Relaxed crystal structures

AgCuTiTe3 (C2/m), relaxed in r2SCAN+rVV10:
{"group": "C2/m", "cell": {"a": 20.489, "b": 4.057, "c": 7.108, "beta": 94.46}, "sites": [["Ag", "4i", 0.0394, 0, 0.172], ["Cu", "4i", 0.283, 0, 0.5709], ["Ti", "4i", 0.3513, 0, 0.9276], ["Te", "4i", 0.0981, 0, 0.8376], ["Te", "4i", 0.2461, 0, 0.2107], ["Te", "4i", 0.4094, 0, 0.606]]}

CsNaTiO3 (Cmcm), relaxed in r2SCAN+rVV10:
{"group": "Cmcm", "cell": {"a": 5.979, "b": 11.066, "c": 5.616}, "sites": [["Cs", "4c", 0, 0.2313, 0.25], ["Na", "4c", 0, 0.9256, 0.25], ["Ti", "4c", 0, 0.5486, 0.25], ["O", "4c", 0, 0.7066, 0.25], ["O", "8e", 0.2875, 0, 0]]}

KNaTiO3 (C2/c), relaxed in r2SCAN+rVV10:
{"group": "C2/c", "cell": {"a": 5.73, "b": 10.891, "c": 5.441, "beta": 97.93}, "sites": [["K", "4e", 0, 0.2368, 0.25], ["Na", "4e", 0, 0.9226, 0.25], ["Ti", "4e", 0, 0.5533, 0.25], ["O", "4e", 0, 0.7151, 0.25], ["O", "8f", 0.2158, 0.4738, 0.4961]]}

RbTlTiO3 (Cmcm), relaxed in r2SCAN+rVV10:
{"group": "Cmcm", "cell": {"a": 5.613, "b": 14.87, "c": 5.38}, "sites": [["Rb", "4c", 0, 0.2467, 0.25], ["Tl", "4c", 0, 0.5917, 0.25], ["Ti", "4c", 0, 0.9552, 0.25], ["O", "4c", 0, 0.838, 0.25], ["O", "8e", 0.2232, 0, 0]]}

RbTlTiO3 (Pnma), relaxed in r2SCAN+rVV10:
{"group": "Pnma", "cell": {"a": 12.279, "b": 3.879, "c": 9.81}, "sites": [["Rb", "4c", 0.143, 0.75, 0.2686], ["Tl", "4c", 0.1075, 0.75, 0.6382], ["Ti", "4c", 0.0955, 0.25, 0.9644], ["O", "4c", 0.9415, 0.25, 0.0268], ["O", "4c", 0.2051, 0.25, 0.0825], ["O", "4c", 0.1364, 0.25, 0.7879]]}

TlCuTiS3 (P21/m), relaxed in r2SCAN+rVV10:
{"group": "P2_1/m", "cell": {"a": 8.034, "b": 3.59, "c": 9.119, "beta": 112.56}, "sites": [["Tl", "2e", 0.2491, 0.25, 0.2309], ["Cu", "2e", 0.4228, 0.25, 0.8928], ["Ti", "2e", 0.8067, 0.25, 0.3396], ["S", "2e", 0.3894, 0.25, 0.6355], ["S", "2e", 0.7334, 0.25, 0.0625], ["S", "2e", 0.9696, 0.25, 0.634]]}

TlCuTiS3 (Cmcm), relaxed in r2SCAN+rVV10:
{"group": "Cmcm", "cell": {"a": 3.554, "b": 13.996, "c": 9.443}, "sites": [["Tl", "4c", 0, 0.744, 0.25], ["Cu", "4c", 0, 0.4588, 0.25], ["Ti", "4a", 0, 0, 0], ["S", "8f", 0, 0.3808, 0.0431], ["S", "4c", 0, 0.0596, 0.25]]}

TlCuTiS3 (Cmc21), relaxed in r2SCAN+rVV10:
{"group": "Cmc2_1", "cell": {"a": 3.542, "b": 13.958, "c": 9.697}, "sites": [["Tl", "4a", 0, 0.747, 0.25], ["Cu", "4a", 0, 0.4577, 0.2571], ["Ti", "4a", 0, 0.0064, 0.0349], ["S", "4a", 0, 0.3847, 0.0508], ["S", "4a", 0, 0.381, 0.4616], ["S", "4a", 0, 0.0615, 0.2572]]}
